Relaxed structures: Pm-3m NiAl(110) on Fm-3m CaO(100)

6 cells of NiAl(110) on 6 of CaO(100), with [1-12] along [011]; the film is strained by +2.7% and −3.1% in the plane and +0.6% along its normal. The learned potential PET-MAD placed the film on the substrate, for up to three pairs of terminations. DFT then relaxed up to 6 Å on each side of the interface, with the rest of the substrate held and the rest of the film rigid, and the same atoms of each slab alone.

The interface (36 Al, 48 Ca, 36 Ni and 48 O atoms), relaxed in r2SCAN+rVV10:
168
Lattice="6.7783 0 0 0 10.1675 0 0 0 43.2" pbc="T T F"
Ca 1.696 1.692 6.66
Ca 5.085 1.692 6.66
O -0.001 3.386 6.691
O 3.389 3.386 6.691
Ca 1.696 5.081 6.66
Ca 5.085 5.081 6.66
O -0.001 6.775 6.691
O 3.389 6.775 6.691
Ca 1.696 8.47 6.66
Ca 5.085 8.47 6.66
O -0.001 10.165 6.691
O 3.389 10.165 6.691
O 1.694 1.694 9.036
O 5.083 1.694 9.036
Ca 0.001 3.388 9.026
Ca 3.39 3.388 9.026
O 1.694 5.084 9.036
O 5.083 5.084 9.036
Ca 0.001 6.777 9.026
Ca 3.39 6.777 9.026
O 1.694 8.473 9.036
O 5.083 8.473 9.036
Ca 0.001 10.166 9.026
Ca 3.39 10.166 9.026
O 0 0 11.418
O 3.389 0 11.418
Ca 1.695 1.695 11.418
Ca 5.084 1.695 11.418
O 0 3.389 11.418
O 3.389 3.389 11.418
Ca 1.695 5.084 11.418
Ca 5.084 5.084 11.418
O 0 6.778 11.418
O 3.389 6.778 11.418
Ca 1.695 8.473 11.418
Ca 5.084 8.473 11.418
Ca 0 0 13.814
Ca 3.389 0 13.814
O 1.695 1.695 13.814
O 5.084 1.695 13.814
Ca 0 3.389 13.814
Ca 3.389 3.389 13.814
O 1.695 5.084 13.814
O 5.084 5.084 13.814
Ca 0 6.778 13.814
Ca 3.389 6.778 13.814
O 1.695 8.473 13.814
O 5.084 8.473 13.814
O 0 0 16.211
O 3.389 0 16.211
Ca 1.695 1.695 16.211
Ca 5.084 1.695 16.211
O 0 3.389 16.211
O 3.389 3.389 16.211
Ca 1.695 5.084 16.211
Ca 5.084 5.084 16.211
O 0 6.778 16.211
O 3.389 6.778 16.211
Ca 1.695 8.473 16.211
Ca 5.084 8.473 16.211
Ca 0 0 18.607
Ca 3.389 0 18.607
O 1.695 1.695 18.607
O 5.084 1.695 18.607
Ca 0 3.389 18.607
Ca 3.389 3.389 18.607
O 1.695 5.084 18.607
O 5.084 5.084 18.607
Ca 0 6.778 18.607
Ca 3.389 6.778 18.607
O 1.695 8.473 18.607
O 5.084 8.473 18.607
Ca 1.714 1.698 20.98
Ca 5.065 1.69 20.98
O 0.028 3.409 20.991
O 3.349 3.422 20.992
Ca 1.689 5.075 20.97
Ca 5.07 5.073 20.992
O 0.001 6.778 21.008
O 3.39 6.778 21.041
Ca 1.709 8.483 20.992
Ca 5.09 8.48 20.97
O 3.43 10.134 20.992
O 6.751 10.146 20.991
O 1.713 1.704 23.225
O 5.067 1.683 23.225
O 5.057 5.094 23.217
O 1.724 8.461 23.218
Ca 0.07 0.08 23.372
Ca 6.709 3.308 23.371
Ca 0.002 6.777 23.387
Ca 3.39 6.777 23.447
Ca 3.363 0.034 23.478
Ca 3.416 3.353 23.478
O 1.583 5.08 23.774
O 5.198 8.472 23.775
Al 1.315 5.083 25.637
Al 5.468 8.464 25.637
Al 5.661 3.411 26.444
Ni 5.756 5.963 26.432
Ni 1.026 7.581 26.433
Al 1.122 10.132 26.444
Ni 5.644 0.791 26.464
Al 3.391 1.688 26.455
Ni 1.139 2.586 26.462
Al 3.392 6.772 26.54
Ni 3.378 4.204 26.56
Ni 3.404 9.339 26.56
Al 0.003 1.688 28.412
Al 4.549 5.108 28.429
Al 0.002 6.771 28.414
Al 2.234 8.434 28.429
Al 4.528 0.015 28.452
Ni 2.243 0.826 28.485
Ni 4.54 2.549 28.485
Al 2.255 3.359 28.452
Ni 0.033 4.263 28.453
Ni 2.228 5.865 28.455
Ni 4.555 7.677 28.456
Ni 6.75 9.28 28.453
Al 3.392 6.771 30.449
Ni 5.652 0.86 30.457
Al 3.392 1.687 30.488
Ni 1.132 2.514 30.457
Al 5.666 3.396 30.471
Ni 3.404 4.235 30.456
Al 1.135 5.071 30.489
Ni 5.653 5.934 30.456
Ni 1.131 7.608 30.456
Al 5.649 8.471 30.489
Ni 3.38 9.306 30.456
Al 1.117 10.145 30.471
Ni 2.262 0.84 32.508
Al 0.002 1.687 32.499
Ni 4.522 2.535 32.508
Al 2.262 3.381 32.499
Ni 0.003 4.229 32.508
Al 4.521 5.076 32.499
Ni 2.262 5.924 32.508
Al 0.002 6.771 32.499
Ni 4.522 7.619 32.508
Al 2.262 8.465 32.499
Ni 0.003 9.313 32.508
Al 4.521 10.16 32.499
Ni 5.651 0.84 34.487
Al 3.391 1.687 34.539
Ni 1.132 2.534 34.487
Al 5.651 3.382 34.539
Ni 3.392 4.229 34.487
Al 1.132 5.076 34.539
Ni 5.651 5.924 34.487
Al 3.391 6.771 34.539
Ni 1.132 7.618 34.487
Al 5.651 8.466 34.539
Ni 3.392 9.313 34.487
Al 1.132 10.16 34.539
Ni 2.262 0.84 36.474
Ni 4.522 2.535 36.474
Ni 0.003 4.229 36.474
Ni 2.262 5.924 36.474
Ni 4.522 7.618 36.474
Ni 0.003 9.313 36.474
Al 0.003 1.688 36.61
Al 2.263 3.383 36.61
Al 4.522 5.077 36.61
Al 0.003 6.772 36.61
Al 2.263 8.467 36.61
Al 4.522 10.161 36.61

The strained slab of Pm-3m NiAl(110) alone (36 Al and 36 Ni atoms), relaxed in r2SCAN+rVV10:
72
Lattice="6.7783 0 0 0 10.1675 0 0 0 24" pbc="T T F"
Al 3.391 1.685 6.828
Al 5.65 3.38 6.828
Al 1.131 5.075 6.828
Al 3.391 6.769 6.828
Al 5.65 8.464 6.828
Al 1.131 10.158 6.828
Ni 5.65 0.838 7.029
Ni 1.131 2.533 7.029
Ni 3.391 4.227 7.029
Ni 5.65 5.922 7.029
Ni 1.131 7.616 7.029
Ni 3.391 9.311 7.029
Al 0.002 1.685 8.948
Al 2.261 3.38 8.948
Al 4.521 5.074 8.948
Al 0.002 6.769 8.948
Al 2.261 8.464 8.948
Al 4.521 10.158 8.948
Ni 2.261 0.838 8.953
Ni 4.521 2.533 8.953
Ni 0.002 4.227 8.953
Ni 2.261 5.922 8.953
Ni 4.521 7.616 8.953
Ni 0.002 9.311 8.953
Ni 5.65 0.838 10.967
Al 3.391 1.685 10.98
Ni 1.131 2.533 10.967
Al 5.65 3.38 10.98
Ni 3.391 4.227 10.967
Al 1.131 5.075 10.98
Ni 5.65 5.922 10.967
Al 3.391 6.769 10.98
Ni 1.131 7.617 10.967
Al 5.65 8.464 10.98
Ni 3.391 9.311 10.967
Al 1.131 10.159 10.98
Ni 2.261 0.839 13.017
Al 0.001 1.685 13.007
Ni 4.521 2.533 13.017
Al 2.261 3.38 13.007
Ni 0.002 4.228 13.017
Al 4.52 5.074 13.007
Ni 2.261 5.923 13.017
Al 0.001 6.769 13.007
Ni 4.521 7.617 13.017
Al 2.261 8.464 13.007
Ni 0.002 9.312 13.017
Al 4.52 10.158 13.007
Ni 5.65 0.838 14.996
Al 3.39 1.686 15.047
Ni 1.131 2.533 14.996
Al 5.649 3.38 15.047
Ni 3.39 4.228 14.996
Al 1.131 5.075 15.047
Ni 5.65 5.922 14.996
Al 3.39 6.769 15.047
Ni 1.131 7.617 14.996
Al 5.649 8.464 15.047
Ni 3.39 9.311 14.996
Al 1.131 10.159 15.047
Ni 2.261 0.839 16.982
Ni 4.521 2.533 16.982
Ni 0.002 4.228 16.982
Ni 2.261 5.922 16.982
Ni 4.521 7.617 16.982
Ni 0.002 9.312 16.982
Al 0.002 1.687 17.118
Al 2.262 3.381 17.118
Al 4.521 5.076 17.118
Al 0.002 6.771 17.118
Al 2.262 8.465 17.118
Al 4.521 10.16 17.118
